Relaxed structures: NaSbO3/LaAl0.5Sc0.5O3 on LaAl0.5Sc0.5O3(001)

Each layer is strained to the substrate's lattice, and an alloy is one ordered cell. In a superlattice, the layers' middles were held while the interfaces relaxed.

Bulk NaSbO3, strained in its (001) plane, started from a⁻a⁻c⁺ tilts (NaSbO3), relaxed in r2SCAN:
{"group": "Pnma", "cell": {"a": 5.548, "b": 7.624, "c": 5.548}, "sites": [["Na", "4c", 0.0328, 0.75, 0.4917], ["O", "4c", 0.0207, 0.25, 0.0892], ["O", "8d", 0.2152, 0.0452, 0.7134], ["Sb", "4a", 0, 0, 0]]}

Bulk NaSbO3, strained in its (001) plane, started from a⁻a⁻c⁻ tilts (NaSbO3), relaxed in r2SCAN:
{"group": "C2/c", "cell": {"a": 9.416, "b": 5.548, "c": 5.548, "beta": 126.08}, "sites": [["Na", "4e", 0, 0.2642, 0.75], ["O", "4e", 0, 0.155, 0.25], ["O", "8f", 0.1997, 0.4977, 0.1975], ["Sb", "4d", 0.25, 0.25, 0.5]]}

A superlattice of the two layers (6 Al, 11 La, 13 Na, 72 O, 13 Sb and 5 Sc atoms), relaxed in r2SCAN:
120
Lattice="5.548 0 0 0 5.548 0 0.1063 0 46.3691" pbc="T T T"
O 4.213 1.393 0.373
O 4.127 4.169 0.358
La 5.546 2.749 1.937
O 0.305 5.525 1.85
La 2.757 5.506 1.936
O 2.456 2.781 1.977
O 3.93 1.263 3.648
O 4.286 3.924 3.651
Sc 5.542 0.012 3.898
Al 2.816 2.778 3.934
O 1.3 1.622 4.159
O 1.643 4.275 4.155
O 3.185 2.712 5.803
La 2.766 0.124 5.871
La 0.063 2.906 5.887
O 5.182 5.481 5.958
O 1.213 1.486 7.543
O 1.507 4.364 7.545
Al 0.039 0 7.851
Sc 2.813 2.774 7.851
O 4.118 1.184 8.158
O 4.412 4.062 8.16
O 0.455 0.065 9.732
La 5.561 2.647 9.807
La 2.857 5.421 9.821
O 2.415 2.839 9.896
O 4.006 1.288 11.468
O 4.301 3.958 11.47
Sc 0.058 0 11.777
Al 2.832 2.774 11.777
O 1.363 1.59 12.083
O 1.658 4.26 12.085
La 2.807 0.127 13.733
O 3.249 2.709 13.657
La 0.103 2.901 13.746
O 5.209 5.483 13.822
O 1.235 1.498 15.394
O 1.547 4.371 15.382
Sc 2.855 2.781 15.694
Al 0.07 5.547 15.696
O 4.14 1.17 16.004
O 4.455 4.057 15.989
O 0.478 0.04 17.567
La 0.064 2.668 17.63
O 2.48 2.837 17.71
La 2.895 5.45 17.714
O 4.132 1.384 19.306
O 4.29 3.983 19.357
Al 2.845 2.759 19.568
Sc 0.114 5.545 19.597
O 1.43 1.548 19.812
O 1.597 4.151 19.859
Na 2.846 0.084 21.327
La 0.144 2.853 21.344
O 3.256 2.641 21.608
O 5.222 5.512 21.665
O 1.648 4.29 23.114
O 1.259 1.577 23.222
Sb 2.892 2.731 23.512
Sb 0.081 5.518 23.542
O 4.516 3.879 23.811
O 4.057 1.163 23.931
O 0.616 0.072 25.424
Na 0.071 2.569 25.446
O 2.387 2.912 25.412
Na 2.918 5.345 25.459
O 4.07 1.189 26.973
O 4.467 3.966 26.963
Sb 2.882 2.767 27.318
Sb 0.107 5.537 27.327
O 1.288 1.576 27.649
O 1.698 4.347 27.672
Na 2.835 0.181 29.235
O 3.38 2.652 29.216
Na 0.154 2.95 29.232
O 5.153 5.427 29.219
O 1.29 1.58 30.776
O 1.696 4.354 30.776
Sb 0.106 0 31.121
Sb 2.88 2.774 31.121
O 4.064 1.194 31.466
O 4.47 3.968 31.466
O 0.601 0.115 33.027
Na 5.608 2.592 33.027
O 2.386 2.889 33.027
Na 2.926 5.366 33.027
O 4.064 1.194 34.588
O 4.47 3.968 34.588
Sb 0.106 0 34.933
Sb 2.88 2.774 34.933
O 1.29 1.58 35.278
O 1.696 4.354 35.278
Na 2.834 0.182 36.839
O 3.375 2.659 36.839
Na 0.152 2.956 36.839
O 5.16 5.433 36.839
O 1.29 1.578 38.405
O 1.698 4.354 38.401
Sb 2.881 2.773 38.749
Sb 0.109 5.546 38.766
O 4.06 1.189 39.093
O 4.476 3.96 39.092
O 0.594 0.112 40.684
Na 5.613 2.588 40.676
O 2.389 2.892 40.65
Na 2.931 5.37 40.678
O 4.072 1.192 42.234
O 4.481 3.964 42.241
Sb 2.891 2.77 42.548
Sb 0.114 0 42.625
O 1.315 1.589 42.925
O 1.718 4.347 42.926
Na 2.894 0.106 44.469
O 3.383 2.689 44.456
Na 0.151 2.941 44.458
O 5.266 5.483 44.524
O 1.592 1.257 46.276
Sb 2.88 2.741 46.324
O 1.417 4.047 46.259
Al 0.145 5.527 46.304
